Relaxed crystal structures

Rb3Ag4F12 (Im-3m), relaxed in r2SCAN:
{"group": "Im-3m", "cell": {"a": 8.577}, "sites": [["Rb", "6b", 0, 0.5, 0.5], ["Ag", "8c", 0.25, 0.25, 0.25], ["F", "24h", 0, 0.2573, 0.2573]]}

RbAgF3 (Pm-3m), relaxed in r2SCAN:
{"group": "Pm-3m", "cell": {"a": 4.35}, "sites": [["Rb", "1b", 0.5, 0.5, 0.5], ["Ag", "1a", 0, 0, 0], ["F", "3d", 0.5, 0, 0]]}

RbTiF4 (P4/nmm), relaxed in r2SCAN:
{"group": "P4/nmm", "origin": 2, "cell": {"a": 7.843, "c": 6.158}, "sites": [["Rb", "2b", 0.75, 0.25, 0.5], ["Rb", "2c", 0.25, 0.25, 0.4361], ["Ti", "4d", 0, 0, 0], ["F", "8i", 0.25, -0.0087, 0.0866], ["F", "8j", -0.0509, -0.0509, 0.2905]]}

RbRu2F6 (R-3m), relaxed in r2SCAN:
{"group": "R-3m", "cell": {"a": 7.403, "c": 17.792}, "sites": [["Rb", "6c", 0, 0, 0.3806], ["Ru", "3a", 0, 0, 0], ["Ru", "9d", 0.5, 0, 0.5], ["F", "18h", 0.1398, 0.8602, 0.9448], ["F", "18h", 0.1411, 0.8589, 0.1872]]}

Rb3Cu4F12 (Im-3m), relaxed in PBEsol:
{"group": "Im-3m", "cell": {"a": 7.971}, "sites": [["Rb", "6b", 0, 0.5, 0.5], ["Cu", "8c", 0.25, 0.25, 0.25], ["F", "24h", 0, 0.2518, 0.2518]]}

Rb3Ti4F16 (P-4m2), relaxed in r2SCAN:
{"group": "P-4m2", "cell": {"a": 7.782, "c": 6.301}, "sites": [["Rb", "1c", 0.5, 0.5, 0.5], ["Rb", "2g", 0, 0.5, 0.5503], ["Ti", "4h", 0.2498, 0.2498, 0], ["F", "4j", 0.2489, 0, 0.0637], ["F", "4k", 0.254, 0.5, 0.9269], ["F", "8l", 0.2163, 0.3058, 0.2827]]}

Rb7Ag8F24 (Pm-3m), relaxed in r2SCAN:
{"group": "Pm-3m", "cell": {"a": 8.638}, "sites": [["Rb", "3d", 0.5, 0, 0], ["Rb", "3c", 0, 0.5, 0.5], ["Rb", "1b", 0.5, 0.5, 0.5], ["Ag", "8g", 0.2489, 0.2489, 0.2489], ["F", "12i", 0, 0.2587, 0.2587], ["F", "12j", 0.5, 0.2504, 0.2504]]}

RbRh2F6 (Fd-3m), relaxed in PBEsol:
{"group": "Fd-3m", "origin": 2, "cell": {"a": 10.447}, "sites": [["Rb", "8b", 0.375, 0.375, 0.375], ["Rh", "16c", 0, 0, 0], ["F", "48f", 0.3303, 0.125, 0.125]]}

Rb3Rh4F16 (P-4m2), relaxed in r2SCAN:
{"group": "P-4m2", "cell": {"a": 7.546, "c": 6.55}, "sites": [["Rb", "1c", 0.5, 0.5, 0.5], ["Rb", "2g", 0, 0.5, 0.5457], ["Rh", "4h", 0.2503, 0.2503, 0], ["F", "4j", 0.2451, 0, 0.0919], ["F", "4k", 0.2608, 0.5, 0.9053], ["F", "8l", 0.207, 0.305, 0.2837]]}

RbAg2F4 (P21/m), relaxed in r2SCAN:
{"group": "P2_1/m", "cell": {"a": 3.655, "b": 11.369, "c": 5.684, "beta": 103.64}, "sites": [["Rb", "2e", 0.0703, 0.25, 0.2259], ["Ag", "4f", 0.3412, 0.0661, 0.7384], ["F", "2a", 0, 0, 0], ["F", "2e", 0.3954, 0.25, 0.8469], ["F", "4f", 0.3209, 0.6019, 0.543]]}

RbPd2F6 (Fd-3m), relaxed in r2SCAN:
{"group": "Fd-3m", "origin": 2, "cell": {"a": 10.689}, "sites": [["Rb", "8b", 0.375, 0.375, 0.375], ["Pd", "16c", 0, 0, 0], ["F", "48f", 0.3303, 0.125, 0.125]]}

RbV2F6 (Imma), relaxed in r2SCAN:
{"group": "Imma", "cell": {"a": 7.322, "b": 7.408, "c": 10.364}, "sites": [["Rb", "4e", 0, 0.25, 0.6332], ["V", "4a", 0, 0, 0], ["V", "4c", 0.25, 0.25, 0.25], ["F", "4e", 0, 0.25, 0.928], ["F", "4e", 0, 0.25, 0.3249], ["F", "16j", 0.1931, 0.0498, 0.1273]]}
